Relaxed surfaces of ScInSn (Cmcm)

Miller indices refer to the conventional cell with roughly a = 4.3 Å, b = 15.4 Å, c = 4.2 Å. A slab's termination, or an adsorbate's site, needn't be the most stable one. Unless it was free, the lattice is the bulk crystal's, which may come from another functional.

A (131) slab (10 In, 10 Sc and 10 Sn atoms), relaxed in r2SCAN:
30
Lattice="5.9978 0 0 1.4429 8.9498 0 0 0 25.453" pbc="T T F"
Sn 3.853 6.492 7.294
Sn 2.125 3.935 7.397
In 3.624 0.493 7.514
In 0.608 0.965 7.619
Sc 5.1 3.713 7.653
Sc 6.803 6.751 7.665
Sc 2.295 2.12 10.045
Sn 6.776 4.984 10.026
In 2.306 8.095 10.027
Sn 5.275 2.309 10.243
Sc 3.734 5.241 10.211
In 5.29 8.189 10.197
Sc 5.36 0.603 12.723
Sn 3.848 3.506 12.666
Sc 0.864 3.732 12.73
In 5.337 6.549 12.682
Sn 2.376 0.83 12.787
In 2.33 6.736 12.77
Sn 0.949 2.027 15.21
Sc 3.934 8.044 15.242
In 2.377 5.097 15.256
Sc 3.929 2.216 15.408
In 5.361 5.191 15.426
Sn 6.889 8.302 15.427
Sc 1.124 0.623 17.8
In 5.616 3.371 17.834
Sc 6.862 6.535 17.788
In 2.6 3.843 17.939
Sn 4.1 0.401 18.056
Sn 3.814 6.794 18.159

A (010) slab (4 In, 4 Sc and 4 Sn atoms), relaxed in r2SCAN with the first 4 atoms held:
12
Lattice="4.2144 0 0 0 4.2677 0 0 0 27.9612" pbc="T T F"
Sn 1.054 2.134 12.504
Sc 3.161 0 12.774
In 3.161 2.134 15.187
In 1.054 0 15.343
In 3.161 0 7.6
In 1.054 2.134 7.63
Sc 1.054 0 10.046
Sn 3.161 2.134 10.264
Sc 1.054 2.134 17.729
Sn 3.161 0 18.004
Sn 1.054 0 20.32
Sc 3.161 2.134 20.331

A (021) slab (8 In, 8 Sc and 8 Sn atoms), relaxed in r2SCAN:
24
Lattice="4.2677 0 0 2.1339 8.8107 0 0 0 28.9127" pbc="T T F"
Sn 4.267 5.507 7.536
In 4.264 2.203 8.137
Sc 2.134 7.343 8.609
Sc 2.131 4.113 9.28
In 2.133 0.655 9.501
Sn 4.268 6.178 10.401
Sn 4.267 3.237 11.178
In 2.134 8.743 11.609
Sc 2.135 5.456 12.375
Sc 2.132 2.023 12.881
In 4.268 7.655 13.491
Sn 4.268 4.244 14.081
Sn 4.267 1.282 14.832
In 2.134 6.682 15.422
Sc 2.136 3.504 16.031
Sc 2.133 0.07 16.538
In 4.268 5.594 17.304
Sn 4.269 2.29 17.735
Sn 2.134 8.159 18.511
In 2.135 4.871 19.412
Sc 2.136 1.414 19.633
Sc 4.267 6.994 20.304
In 4.271 3.323 20.776
Sn 4.268 0.02 21.377

A (111) slab (20 In, 20 Sc and 20 Sn atoms), relaxed in r2SCAN with the first 24 atoms held:
60
Lattice="5.9978 0 0 2.9612 15.7626 0 0 0 29.6493" pbc="T T F"
Sc 2.334 4.96 12.355
Sn 5.333 5.225 12.406
Sc 6.814 12.842 12.355
Sn 3.815 13.107 12.406
In 0.854 2.153 13.338
In 5.333 10.034 13.338
In 3.852 2.306 13.367
In 2.334 10.187 13.367
Sn 3.852 7.114 14.299
Sn 8.332 14.996 14.299
Sc 6.851 7.379 14.351
Sc 5.333 15.261 14.351
Sc 5.371 4.39 15.299
Sn 2.372 4.655 15.35
Sc 3.852 12.271 15.299
Sn 6.851 12.536 15.35
In 3.89 1.582 16.282
In 0.891 1.735 16.311
In 2.372 9.464 16.282
In 5.371 9.617 16.311
Sn 6.889 6.544 17.243
Sn 5.371 14.425 17.243
Sc 3.89 6.809 17.295
Sc 8.37 14.69 17.295
In 4.699 10.939 7.577
In 7.721 11.453 7.664
Sn 5.184 0.406 8.335
Sn 3.812 8.09 8.289
Sc 6.746 8.546 8.558
Sc 2.151 0.606 8.708
Sn 6.594 13.794 9.248
Sn 2.179 5.76 9.27
Sc 5.186 5.636 9.509
Sc 3.573 13.399 9.451
In 3.85 2.755 10.098
In 0.808 2.958 10.303
In 2.324 10.488 10.412
In 5.3 10.824 10.479
Sc 5.283 0.028 11.427
Sn 6.82 7.655 11.364
Sc 3.798 7.92 11.439
Sn 5.253 15.592 11.462
Sc 2.426 3.849 18.21
Sc 6.939 11.741 18.222
Sn 3.933 11.94 18.187
Sn 5.402 4.114 18.285
In 0.924 0.945 19.17
In 3.901 1.282 19.238
In 5.416 8.811 19.347
In 2.374 9.015 19.552
Sc 7.036 6.133 20.14
Sc 5.612 14.133 20.199
Sn 4.045 6.009 20.379
Sn 2.592 13.738 20.401
Sc 4.074 11.164 20.941
Sc 5.476 3.224 21.091
Sn 7.039 11.363 21.314
Sn 2.412 3.679 21.36
In 4.501 0.317 21.985
In 1.526 0.83 22.073

A (151) slab (10 In, 10 Sc and 10 Sn atoms), relaxed in r2SCAN:
30
Lattice="5.9978 0 0 -1.5938 10.7735 0 0 0 25.5596" pbc="T T F"
In 2.634 1.047 7.97
Sn 5.138 4.35 8.143
Sc 2.147 4.041 8.312
Sn 0.813 6.725 8.443
Sc 3.718 6.929 9.034
In -0.371 9.447 9.164
In 2.695 9.896 9.399
Sc 5.269 2.05 10.159
Sn 2.242 2.271 10.647
Sn 3.813 4.76 10.959
Sc 0.771 5.001 11.137
In -0.805 7.726 11.626
In 2.16 7.854 11.637
Sc 0.724 10.604 12.229
Sn 5.359 0.024 12.331
Sn 0.79 2.743 13.229
Sc 3.831 2.937 13.331
In 2.395 5.687 13.922
In -0.638 5.815 13.934
Sc 3.784 8.539 14.423
Sn 0.742 8.781 14.601
Sn 3.907 0.496 14.913
Sc 0.88 0.718 15.401
In 1.86 3.644 16.161
In 4.926 4.093 16.395
Sc 0.837 6.612 16.526
Sn 3.742 6.816 17.117
Sc 2.408 9.499 17.248
Sn -0.583 9.19 17.417
In 3.515 1.72 17.589

A (152) slab (14 In, 14 Sc and 14 Sn atoms), relaxed in r2SCAN:
42
Lattice="9.0654 0 0 0.0499 9.519 0 0 0 25.7299" pbc="T T F"
Sn 5.41 0.613 7.516
In 2.223 1.563 7.764
Sc 7.725 2.441 8.153
Sc 4.571 3.435 8.316
Sn 7.057 5.256 8.44
In 1.2 4.304 8.492
Sn 4.232 6.276 8.924
In 1.016 7.137 9.374
Sc 6.79 8.095 9.433
In 0.283 0.44 9.759
Sc 3.547 9.063 9.792
Sn 6.015 1.399 10.295
Sn 3.155 2.372 10.675
In 8.945 3.278 10.986
Sc 5.826 4.248 11.209
Sc 2.508 5.182 11.402
In 8.275 6.132 11.547
Sn 5.108 7.08 11.751
Sn 2.222 8.025 12.249
In 8.089 9.012 12.378
Sc 4.819 0.392 12.804
Sc 1.507 1.345 12.926
In 7.352 2.245 13.352
Sn 4.153 3.231 13.48
Sn 1.267 4.177 13.979
In 7.166 5.124 14.183
Sc 3.868 6.074 14.328
Sc 0.549 7.009 14.521
In 6.497 7.978 14.744
Sn 3.22 8.884 15.054
Sn 0.311 0.339 15.435
Sc 2.829 2.194 15.937
In 6.042 1.298 15.971
Sc 8.651 3.162 16.297
In 5.36 4.12 16.356
Sn 2.144 4.98 16.806
In 5.175 6.952 17.238
Sn 8.384 6 17.29
Sc 1.805 7.822 17.414
Sc 7.716 8.815 17.577
In 4.103 0.174 17.966
Sn 0.916 1.125 18.214

A (261) slab (14 In, 14 Sc and 14 Sn atoms), relaxed in r2SCAN:
42
Lattice="9.4476 0 0 -2.8918 9.6169 0 0 0 24.9484" pbc="T T F"
Sn 0.976 3.039 7.493
In -0.84 9.052 7.598
Sc 0.283 5.997 7.704
Sn 3.05 5.089 8.033
Sc 3.69 2.075 8.342
In 1.991 8.715 8.348
Sn 6.643 1.746 8.908
In 4.741 7.839 9.036
Sc 5.671 4.728 9.216
Sn -0.889 4.047 9.597
Sc 0.073 0.941 9.688
In -1.902 7.288 9.712
In 0.989 6.82 10.508
Sc 1.917 3.691 10.63
Sn 2.866 0.447 10.666
Sn 4.787 2.794 11.216
Sc 2.886 9.394 11.29
In 3.782 6.261 11.378
Sc 7.67 2.563 12.055
In 6.665 5.599 12.079
Sn 5.729 9.005 12.139
Sn 1.019 1.757 12.809
In 0.082 5.162 12.87
Sc -0.923 8.198 12.894
In 2.965 4.501 13.571
Sc 3.862 1.368 13.659
Sn 1.961 7.968 13.732
Sn 6.773 0.697 14.282
Sc 4.83 7.071 14.318
In 5.759 3.942 14.44
In -0.798 3.474 15.236
Sc 0.118 0.203 15.26
Sn -1.811 6.715 15.352
Sc 1.077 6.034 15.733
In 2.007 2.923 15.912
Sn 0.105 9.016 16.04
In 4.756 2.047 16.6
Sc 3.058 8.686 16.606
Sn 3.697 5.672 16.916
Sc 6.464 4.765 17.244
In 7.587 1.709 17.351
Sn 5.771 7.722 17.456

A (111) slab (10 In, 10 Sc and 10 Sn atoms), relaxed in r2SCAN with the first 10 atoms held:
30
Lattice="5.9978 0 0 -1.5183 7.8813 0 0 0 28.6878" pbc="T T F"
Sc 2.334 4.96 12.355
Sn -0.665 5.225 12.406
In 0.854 2.153 13.338
In 3.852 2.306 13.367
Sn 3.852 7.114 14.299
Sc 0.854 7.379 14.351
Sc -0.627 4.39 15.299
Sn 2.372 4.655 15.35
In 3.89 1.582 16.282
In 0.891 1.735 16.311
In 0.297 3.146 7.544
In 3.322 3.54 7.622
Sn 5.26 0.301 8.288
Sc 2.19 0.697 8.595
Sn 2.089 5.874 9.183
Sc -0.902 5.55 9.416
In 3.881 2.596 10.382
In 0.838 2.981 10.471
Sc 5.295 0.015 11.421
Sn 0.777 7.682 11.398
Sn 0.927 6.576 17.187
Sc 3.932 6.827 17.28
Sc 2.458 3.855 18.178
Sn -0.571 4.125 18.204
In 0.979 1.009 19.367
In 3.956 1.151 19.505
Sc 1.07 6.179 20.068
Sn 4.05 6 20.317
Sc -0.476 3.361 20.95
Sn 2.5 3.585 21.271

A (151) slab (10 In, 10 Sc and 10 Sn atoms), relaxed in r2SCAN with the first 10 atoms held:
30
Lattice="5.9978 0 0 -1.5938 10.7735 0 0 0 25.0655" pbc="T T F"
Sn 3.852 0.614 10.967
Sc 0.854 0.808 11.155
In 5.333 3.584 11.757
In 2.334 3.696 11.866
Sc 0.816 6.473 12.468
Sn 3.815 6.667 12.656
Sn -0.703 9.301 13.12
Sc 2.296 9.495 13.308
In 2.372 1.498 13.911
In 5.371 1.61 14.019
In -0.921 8.184 7.512
In 2.084 7.961 7.612
Sn 5.273 0.178 8.129
Sc 0.684 10.763 8.323
Sn 0.938 2.668 8.632
Sc 3.891 2.86 9.108
In 2.068 5.494 9.391
In 5.086 5.865 9.736
Sc 3.736 8.617 10.405
Sn 0.753 8.72 10.459
Sc 3.907 4.359 14.569
Sn 0.893 4.601 14.767
Sc -0.631 7.345 15.427
Sn 2.335 7.318 15.432
In 3.935 10.129 15.993
In 0.902 10.304 16.174
Sc 0.909 2.313 16.635
Sn 3.881 2.458 17.09
Sc 2.511 5.14 17.345
Sn -0.492 4.972 17.496

A (241) slab (12 In, 12 Sc and 12 Sn atoms), relaxed in r2SCAN:
36
Lattice="9.0654 0 0 -2.9138 8.987 0 0 0 25.025" pbc="T T F"
In 0.403 4.323 7.786
Sn 6.483 4.967 7.781
Sc 3.494 3.353 8.259
Sc 6.806 2.143 8.588
In 0.914 1.474 8.717
Sn 4.212 0.425 8.77
Sn 4.118 8.184 9.031
In -1.568 7.392 9.268
Sc 1.596 6.477 9.691
Sc 4.827 5.522 10.27
In -1.07 4.549 10.485
Sn 2.161 3.697 10.798
Sn 5.008 2.546 10.905
In 8.318 1.651 11.189
Sc 2.44 0.711 11.389
Sc 2.88 8.789 11.787
In 6.064 7.852 12.015
Sn 0.251 6.93 12.347
Sn 3.111 5.916 12.678
In 6.363 4.995 13.01
Sc 0.482 4.058 13.238
Sc 3.836 3.149 13.636
In 7.024 2.209 13.836
Sn 1.268 1.314 14.12
Sn 4.114 0.163 14.227
In 4.432 8.298 14.54
Sc -1.465 7.325 14.755
Sc 1.766 6.37 15.333
In 4.93 5.455 15.757
Sn -0.756 4.663 15.994
In 5.362 2.386 16.308
Sn 2.064 3.435 16.255
Sc -0.531 1.717 16.437
Sc 2.782 0.507 16.766
Sn 5.945 7.88 17.244
In 2.959 8.524 17.239

A (171) slab (12 In, 12 Sc and 12 Sn atoms), relaxed in r2SCAN:
36
Lattice="5.9978 0 0 1.3674 13.0392 0 0 0 25.1244" pbc="T T F"
Sn 6.643 6.847 7.59
Sc 3.64 6.632 7.746
In 5.262 1.661 8.127
In 2.262 1.559 8.193
Sn 2.243 9.199 8.41
Sc 5.177 9.291 8.916
Sc 0.83 4.241 9.315
Sn 3.843 4.227 9.349
In 3.475 11.926 9.591
In 6.479 12.16 9.931
Sn 5.288 6.771 10.402
Sc 2.276 6.979 10.639
Sc 3.864 1.769 11.119
Sn 0.861 1.886 11.156
In 6.742 9.575 11.5
In 3.703 9.751 11.745
Sn 2.384 4.418 12.159
Sc 5.389 4.571 12.402
Sc 2.203 12.351 12.722
Sn 5.208 12.505 12.966
In 3.888 7.171 13.379
In 0.85 7.347 13.624
Sn 5.364 1.997 13.969
Sc 2.36 2.114 14.005
Sc 5.316 9.944 14.486
Sn 2.303 10.151 14.722
In 1.113 4.763 15.193
In 4.116 4.996 15.533
Sn 3.749 12.696 15.775
Sc 6.762 12.681 15.809
Sc 2.415 7.631 16.208
Sn 5.349 7.724 16.715
In 3.963 2.324 16.931
In 0.963 2.222 16.998
Sc 3.952 10.291 17.378
Sn 6.947 10.075 17.534
